Relaxed crystal structures

LaScSi (I4/mmm), relaxed in r2SCAN:
{"group": "I4/mmm", "cell": {"a": 4.352, "c": 16.283}, "sites": [["Sc", "4c", 0, 0.5, 0], ["La", "4e", 0, 0, 0.323], ["Si", "4e", 0, 0, 0.1173]]}

ScRuTe (F-43m), relaxed in r2SCAN:
{"group": "F-43m", "cell": {"a": 6.268}, "sites": [["Sc", "4a", 0, 0, 0], ["Ru", "4c", 0.25, 0.25, 0.25], ["Te", "4b", 0.5, 0.5, 0.5]]}

ScTiGe (I4/mmm), relaxed in r2SCAN:
{"group": "I4/mmm", "cell": {"a": 3.91, "c": 14.681}, "sites": [["Ti", "4c", 0, 0.5, 0], ["Sc", "4e", 0, 0, 0.325], ["Ge", "4e", 0, 0, 0.1311]]}

ScZrGe (I4/mmm), relaxed in r2SCAN:
{"group": "I4/mmm", "cell": {"a": 4.021, "c": 15.263}, "sites": [["Zr", "4c", 0, 0.5, 0], ["Sc", "4e", 0, 0, 0.3231], ["Ge", "4e", 0, 0, 0.1395]]}

ScZrAl (P63/mmc), relaxed in r2SCAN:
{"group": "P6_3/mmc", "cell": {"a": 4.877, "c": 6.11}, "sites": [["Zr", "2a", 0, 0, 0], ["Al", "2c", "1/3", "2/3", 0.25], ["Sc", "2d", "1/3", "2/3", 0.75]]}

ScZrAl (P63/mmc), relaxed in r2SCAN:
{"group": "P6_3/mmc", "cell": {"a": 4.925, "c": 5.962}, "sites": [["Sc", "2a", 0, 0, 0], ["Al", "2c", "1/3", "2/3", 0.25], ["Zr", "2d", "1/3", "2/3", 0.75]]}

ScHfAl (P63/mmc), relaxed in r2SCAN:
{"group": "P6_3/mmc", "cell": {"a": 4.839, "c": 6.013}, "sites": [["Hf", "2a", 0, 0, 0], ["Al", "2c", "1/3", "2/3", 0.25], ["Sc", "2d", "1/3", "2/3", 0.75]]}

ScNbGe (P4/nmm), relaxed in r2SCAN:
{"group": "P4/nmm", "origin": 2, "cell": {"a": 3.913, "c": 7.457}, "sites": [["Nb", "2a", 0.75, 0.25, 0], ["Ge", "2c", 0.25, 0.25, 0.2631], ["Sc", "2c", 0.25, 0.25, 0.6467]]}

ScMoGe (P4/nmm), relaxed in r2SCAN:
{"group": "P4/nmm", "origin": 2, "cell": {"a": 3.798, "c": 7.346}, "sites": [["Mo", "2a", 0.75, 0.25, 0], ["Ge", "2c", 0.25, 0.25, 0.2596], ["Sc", "2c", 0.25, 0.25, 0.6444]]}

ScTiGe (P4/nmm), relaxed in r2SCAN:
{"group": "P4/nmm", "origin": 2, "cell": {"a": 3.904, "c": 7.318}, "sites": [["Ti", "2a", 0.75, 0.25, 0], ["Ge", "2c", 0.25, 0.25, 0.2636], ["Sc", "2c", 0.25, 0.25, 0.6546]]}

ScTiGe (P4/nmm), relaxed in PBEsol:
{"group": "P4/nmm", "origin": 2, "cell": {"a": 3.859, "c": 7.246}, "sites": [["Ti", "2a", 0.75, 0.25, 0], ["Ge", "2c", 0.25, 0.25, 0.2629], ["Sc", "2c", 0.25, 0.25, 0.6557]]}

ScZrCo (Fmmm), relaxed in r2SCAN:
{"group": "Fmmm", "cell": {"a": 8.664, "b": 9.188, "c": 5.655}, "sites": [["Sc", "8g", 0.1807, 0, 0], ["Zr", "8h", 0, 0.3171, 0], ["Co", "8f", 0.25, 0.25, 0.25]]}

ScMoSi (P4/nmm), relaxed in PBEsol:
{"group": "P4/nmm", "origin": 2, "cell": {"a": 3.742, "c": 7.206}, "sites": [["Mo", "2a", 0.75, 0.25, 0], ["Si", "2c", 0.25, 0.25, 0.2549], ["Sc", "2c", 0.25, 0.25, 0.6432]]}

ScMoGe (P4/nmm), relaxed in PBEsol:
{"group": "P4/nmm", "origin": 2, "cell": {"a": 3.77, "c": 7.285}, "sites": [["Mo", "2a", 0.75, 0.25, 0], ["Ge", "2c", 0.25, 0.25, 0.2608], ["Sc", "2c", 0.25, 0.25, 0.6448]]}
